Relaxed structures from a DFT study of the Σ3 (22-1)/(001)[1-10] asymmetric tilt grain boundary in diamond-cubic C

They can include metastable forms and reference structures, such as a clean host or a free molecule. Learned potentials proposed many of the starting structures, and made any amorphous part.

One form of the boundary (C146), relaxed in r2SCAN:
146
Lattice="5.0347 0 0 2.5173 7.552 0 1.2586 0.3568 22.1553" pbc="T T T"
C 3.79 6.102 0.169
C 6.279 6.102 0.169
C 2.517 6.93 0.461
C 5.035 6.938 0.472
C 5.035 3.982 0.704
C 2.517 3.993 0.77
C 3.787 4.835 1.044
C 6.283 4.835 1.044
C 1.27 1.87 1.311
C 3.764 1.87 1.311
C 5.035 2.676 1.515
C 2.517 2.739 1.647
C 7.552 7.344 1.971
C 5.035 7.366 1.973
C 1.263 0.642 2.264
C 3.772 0.642 2.264
C 3.807 5.254 2.546
C 6.263 5.254 2.546
C 5.035 3.061 2.895
C 2.517 6.058 2.86
C 5.035 6.128 2.875
C 2.517 3.194 3.165
C 3.909 3.966 3.352
C 6.16 3.966 3.352
C 1.251 1.091 3.778
C 3.784 1.091 3.778
C 5.035 1.929 3.961
C 2.517 1.969 4.069
C 2.517 6.458 4.345
C 5.035 6.578 4.441
C 5.035 4.126 4.521
C 3.739 7.388 4.697
C 6.33 7.388 4.697
C 5.035 2.809 5.252
C 2.517 2.716 5.389
C 2.517 5.228 5.364
C 5.035 5.322 5.352
C 0.849 0.146 6.199
C 4.186 0.146 6.199
C 1.251 2.717 6.16
C 3.783 2.717 6.16
C 3.758 5.23 6.211
C 6.312 5.23 6.211
C 1.216 1.424 7.025
C 3.818 1.423 7.025
C 3.783 3.963 7.087
C 6.287 3.963 7.087
C 3.725 6.48 7.095
C 6.344 6.48 7.095
C 2.517 1.405 7.897
C 5.035 6.505 7.937
C 5.035 1.458 7.973
C 2.517 3.951 7.967
C 5.035 3.961 7.972
C 7.552 6.445 8.021
C 2.517 0.185 8.834
C 2.517 2.682 8.828
C 5.035 5.225 8.846
C 5.035 0.182 8.868
C 5.035 2.7 8.86
C 2.517 5.201 8.88
C 1.262 0.184 9.742
C 3.773 0.184 9.74
C 3.772 2.692 9.737
C 6.297 2.69 9.738
C 3.78 5.214 9.749
C 6.289 5.212 9.749
C 1.262 1.435 10.633
C 3.773 1.437 10.631
C 3.777 3.957 10.632
C 6.293 3.951 10.633
C 3.779 6.474 10.635
C 6.291 6.473 10.633
C 2.52 1.436 11.523
C 5.032 1.435 11.521
C 2.518 3.958 11.522
C 5.034 3.952 11.523
C 5.037 6.472 11.524
C 7.549 6.473 11.522
C 2.521 2.697 12.406
C 5.031 2.695 12.407
C 2.514 5.219 12.418
C 5.038 5.217 12.418
C 5.038 7.725 12.415
C 7.549 7.725 12.413
C 3.776 2.684 13.309
C 6.293 2.708 13.275
C 3.776 5.209 13.295
C 6.293 5.227 13.328
C 3.776 7.727 13.288
C 6.293 7.724 13.321
C 1.259 1.464 14.134
C 3.776 1.404 14.218
C 3.776 3.948 14.183
C 6.293 3.958 14.188
C 3.776 6.45 14.182
C 6.293 6.503 14.258
C 2.467 1.429 15.061
C 5.085 1.429 15.06
C 2.524 3.945 15.068
C 5.028 3.946 15.068
C 4.992 6.485 15.13
C 7.594 6.485 15.13
C 2.499 2.679 15.944
C 5.053 2.679 15.944
C 5.027 5.192 15.995
C 7.559 5.192 15.995
C 4.625 7.763 15.957
C 7.962 7.763 15.957
C 3.776 2.586 16.803
C 6.293 2.681 16.791
C 6.293 5.192 16.767
C 3.776 5.1 16.903
C 2.48 0.521 17.458
C 5.072 0.521 17.458
C 3.776 3.782 17.634
C 3.776 1.331 17.715
C 6.293 1.451 17.81
C 6.293 5.939 18.086
C 3.776 5.98 18.195
C 5.027 6.818 18.377
C 7.56 6.818 18.377
C 2.651 3.943 18.803
C 4.901 3.943 18.803
C 6.293 4.715 18.99
C 3.776 1.781 19.28
C 6.293 1.851 19.295
C 3.776 4.848 19.26
C 2.548 2.655 19.609
C 5.004 2.655 19.609
C 5.039 7.267 19.891
C 7.548 7.267 19.891
C 3.776 0.543 20.183
C 1.259 0.564 20.184
C 6.293 5.169 20.509
C 3.776 5.233 20.64
C 5.046 6.039 20.844
C 7.54 6.039 20.844
C 2.528 3.073 21.111
C 5.024 3.073 21.111
C 6.293 3.916 21.385
C 3.776 3.927 21.451
C 3.776 0.971 21.684
C 6.293 0.978 21.694
C 2.531 1.807 21.987
C 5.021 1.807 21.987

One form of the boundary (C150), relaxed in r2SCAN:
150
Lattice="5.0347 0 0 2.5173 7.552 0 2.5173 0.9098 22.5661" pbc="T T T"
C 3.775 6.087 0.147
C 6.294 6.087 0.147
C 5.035 6.932 0.443
C 2.517 6.921 0.451
C 2.517 3.984 0.736
C 5.035 3.985 0.737
C 3.774 4.817 1.021
C 6.295 4.817 1.021
C 1.257 1.887 1.344
C 3.778 1.887 1.344
C 2.517 2.731 1.636
C 5.035 2.729 1.63
C 5.035 7.355 1.919
C 7.552 7.345 2.002
C 1.264 0.642 2.255
C 3.77 0.642 2.255
C 3.769 5.243 2.502
C 6.3 5.243 2.502
C 5.035 6.078 2.742
C 2.517 6.018 2.787
C 2.517 3.19 3.12
C 5.035 3.162 3.109
C 3.788 4.004 3.4
C 6.282 4.004 3.4
C 1.287 1.117 3.741
C 3.748 1.117 3.741
C 5.035 1.929 4.011
C 2.517 1.989 4.036
C 5.035 6.459 4.141
C 3.909 7.487 4.69
C 6.161 7.487 4.69
C 3.786 4.465 4.886
C 6.283 4.465 4.886
C 2.517 5.183 5.138
C 5.035 5.336 5.118
C 5.035 2.363 5.471
C 7.552 7.39 5.467
C 2.517 2.45 5.586
C 5.035 7.611 5.695
C 3.819 3.247 5.828
C 6.251 3.247 5.828
C 7.552 6.142 6.313
C 5.035 1.103 6.39
C 5.035 6.23 6.393
C 2.517 1.224 6.523
C 3.776 6.119 7.238
C 6.293 6.119 7.238
C 1.235 1.119 7.33
C 3.8 1.119 7.33
C 4.189 3.569 7.311
C 5.88 3.569 7.311
C 3.811 4.851 8.113
C 6.259 4.851 8.113
C 3.837 2.352 8.205
C 6.232 2.352 8.205
C 3.766 7.379 8.169
C 6.304 7.379 8.169
C 2.517 2.375 9.038
C 2.517 4.827 8.991
C 5.035 2.325 9.134
C 5.035 4.888 9.064
C 5.035 7.377 9.054
C 7.552 7.371 9.063
C 2.517 1.091 9.938
C 2.517 3.606 9.93
C 7.552 6.102 9.921
C 5.035 1.077 9.979
C 5.035 3.611 9.968
C 5.035 6.123 9.951
C 3.772 1.084 10.845
C 6.297 1.084 10.845
C 3.77 3.608 10.838
C 6.3 3.608 10.838
C 3.77 6.112 10.831
C 6.3 6.112 10.831
C 3.77 2.35 11.735
C 6.3 2.35 11.735
C 3.77 4.853 11.728
C 6.3 4.853 11.728
C 3.772 7.377 11.721
C 6.297 7.377 11.721
C 5.035 2.339 12.615
C 2.517 2.36 12.645
C 5.035 4.851 12.598
C 7.552 4.856 12.636
C 5.035 7.385 12.587
C 7.552 7.371 12.628
C 5.035 6.137 13.432
C 2.517 1.091 13.503
C 5.035 1.085 13.512
C 5.035 3.574 13.502
C 7.552 6.087 13.528
C 7.552 3.635 13.575
C 3.766 1.083 14.397
C 6.304 1.083 14.397
C 3.837 6.11 14.361
C 6.232 6.11 14.361
C 3.811 3.611 14.453
C 6.259 3.611 14.453
C 6.27 7.342 15.236
C 8.834 7.342 15.236
C 3.776 2.342 15.328
C 6.293 2.342 15.328
C 4.189 4.892 15.255
C 5.88 4.892 15.255
C 7.552 7.238 16.043
C 5.035 2.231 16.173
C 5.035 7.358 16.176
C 2.517 2.32 16.253
C 3.819 5.214 16.738
C 6.251 5.214 16.738
C 5.035 0.851 16.871
C 7.552 6.012 16.98
C 2.517 1.072 17.099
C 5.035 6.099 17.095
C 5.035 3.126 17.448
C 7.552 3.278 17.428
C 3.786 3.996 17.68
C 6.283 3.996 17.68
C 3.909 0.975 17.876
C 6.161 0.975 17.876
C 5.035 2.003 18.425
C 7.552 6.473 18.53
C 5.035 6.533 18.555
C 6.322 7.344 18.825
C 8.782 7.344 18.825
C 3.788 4.458 19.166
C 6.282 4.458 19.166
C 7.552 5.272 19.446
C 5.035 5.3 19.457
C 5.035 2.384 19.824
C 7.552 2.444 19.779
C 3.769 3.219 20.064
C 6.3 3.219 20.064
C 6.299 7.82 20.311
C 8.805 7.82 20.311
C 2.517 1.117 20.564
C 5.035 1.107 20.647
C 5.035 5.733 20.936
C 7.552 5.731 20.93
C 6.291 6.574 21.222
C 8.813 6.574 21.222
C 3.774 3.645 21.545
C 6.295 3.645 21.545
C 5.035 4.477 21.829
C 7.552 4.478 21.83
C 5.035 1.53 22.123
C 7.552 1.541 22.115
C 3.775 2.375 22.419
C 6.294 2.375 22.419

One form of the boundary (C146), relaxed in r2SCAN:
146
Lattice="5.0347 0 0 0 7.552 0 -1.2586 0.3802 22.1637" pbc="T T T"
C 1.271 6.102 0.17
C 3.764 6.102 0.17
C 0 6.935 0.461
C 2.517 6.934 0.474
C 0 3.979 0.729
C 2.517 3.994 0.748
C 1.26 4.835 1.046
C 3.775 4.835 1.046
C 1.274 1.869 1.31
C 3.761 1.869 1.31
C 0 2.67 1.524
C 2.517 2.742 1.634
C 2.517 7.346 1.98
C 0 7.365 1.965
C 1.269 0.643 2.264
C 3.766 0.643 2.264
C 1.237 5.254 2.55
C 3.798 5.254 2.55
C 0 6.112 2.847
C 0 3.054 2.899
C 2.517 6.077 2.894
C 2.517 3.198 3.162
C 1.127 3.963 3.351
C 3.908 3.963 3.351
C 1.262 1.095 3.778
C 3.772 1.095 3.778
C 0 1.923 3.965
C 2.517 1.977 4.064
C 0 6.54 4.342
C 2.517 6.52 4.441
C 0 4.115 4.517
C 1.229 7.399 4.697
C 3.805 7.399 4.697
C 0 2.805 5.254
C 0 5.312 5.324
C 2.517 2.707 5.391
C 2.517 5.299 5.404
C 0.854 0.157 6.204
C 4.18 0.157 6.204
C 1.251 2.723 6.16
C 3.783 2.723 6.16
C 1.259 5.246 6.213
C 3.776 5.246 6.212
C 1.216 1.434 7.032
C 3.818 1.434 7.031
C 1.249 3.975 7.085
C 3.786 3.975 7.085
C 1.215 6.493 7.102
C 3.82 6.494 7.102
C 2.518 1.418 7.902
C 2.518 6.52 7.945
C -0.001 1.467 7.979
C 0 3.966 7.979
C 2.518 3.969 7.959
C -0.001 6.456 8.026
C 2.518 0.198 8.842
C 2.518 2.698 8.829
C 2.518 5.233 8.847
C 0 0.193 8.873
C 0 2.709 8.864
C 0 5.215 8.886
C 1.262 0.196 9.746
C 3.773 0.195 9.748
C 1.264 2.703 9.739
C 3.771 2.703 9.742
C 1.265 5.224 9.75
C 3.77 5.223 9.754
C 1.262 1.449 10.634
C 3.773 1.449 10.638
C 1.266 3.966 10.633
C 3.768 3.965 10.64
C 1.262 6.484 10.636
C 3.772 6.484 10.64
C 0.004 1.448 11.524
C 2.514 1.448 11.528
C 0.008 3.967 11.523
C 2.51 3.966 11.531
C 0.003 6.484 11.525
C 2.514 6.483 11.529
C 0.006 2.709 12.41
C 2.511 2.708 12.413
C 0.005 5.229 12.421
C 2.512 5.229 12.425
C 0.003 7.737 12.416
C 2.514 7.737 12.418
C 1.258 2.699 13.317
C 3.776 2.717 13.278
C 1.258 5.234 13.335
C 3.776 5.223 13.299
C 1.258 7.735 13.322
C 3.776 7.739 13.291
C 3.777 1.476 14.137
C 1.258 1.412 14.219
C 1.258 3.963 14.205
C 3.777 3.966 14.184
C 3.777 6.465 14.184
C 1.258 6.514 14.261
C -0.044 1.439 15.062
C 2.561 1.439 15.061
C -0.01 3.957 15.079
C 2.527 3.957 15.078
C -0.042 6.499 15.132
C 2.56 6.499 15.132
C 0 2.686 15.951
C 2.517 2.686 15.951
C -0.007 5.209 16.004
C 2.525 5.209 16.003
C -0.404 7.776 15.959
C 2.922 7.776 15.959
C 1.259 2.633 16.76
C 3.776 2.62 16.84
C 1.259 5.225 16.773
C 3.776 5.127 16.91
C -0.029 0.533 17.467
C 2.547 0.533 17.467
C 3.776 3.818 17.647
C 1.259 1.412 17.722
C 3.776 1.392 17.821
C 1.259 5.955 18.099
C 3.776 6.009 18.199
C 0.004 6.838 18.386
C 2.514 6.838 18.386
C -0.132 3.97 18.812
C 2.649 3.97 18.812
C 1.259 4.734 19.002
C 3.776 1.82 19.317
C 1.259 1.855 19.27
C 3.776 4.878 19.264
C -0.022 2.678 19.613
C 2.539 2.678 19.613
C 0.01 7.29 19.9
C 2.507 7.29 19.9
C 1.259 0.586 20.184
C 3.776 0.567 20.199
C 1.259 5.191 20.53
C 3.776 5.262 20.639
C 0.015 6.063 20.854
C 2.502 6.063 20.854
C 0.001 3.097 21.117
C 2.516 3.097 21.117
C 1.259 3.938 21.416
C 3.776 3.953 21.435
C 1.259 0.999 21.69
C 3.776 0.997 21.703
C 0.012 1.83 21.993
C 2.505 1.83 21.993

The cleaved cell (C16, net moment 1.1 μB), relaxed in r2SCAN:
16
Lattice="2.5173 0 0 0 2.5173 0 0 0 27.2401" pbc="T T F"
C 2.514 0.003 7.032
C 2.514 1.262 7.804
C 1.256 1.262 8.733
C 1.256 0.003 9.612
C 2.514 0.003 10.506
C 2.514 1.262 11.395
C 1.256 1.262 12.285
C 1.256 0.003 13.175
C 2.514 0.003 14.065
C 2.514 1.262 14.955
C 1.256 1.262 15.845
C 1.256 0.003 16.734
C 2.514 0.003 17.628
C 2.514 1.262 18.508
C 1.256 1.262 19.436
C 1.256 0.003 20.209
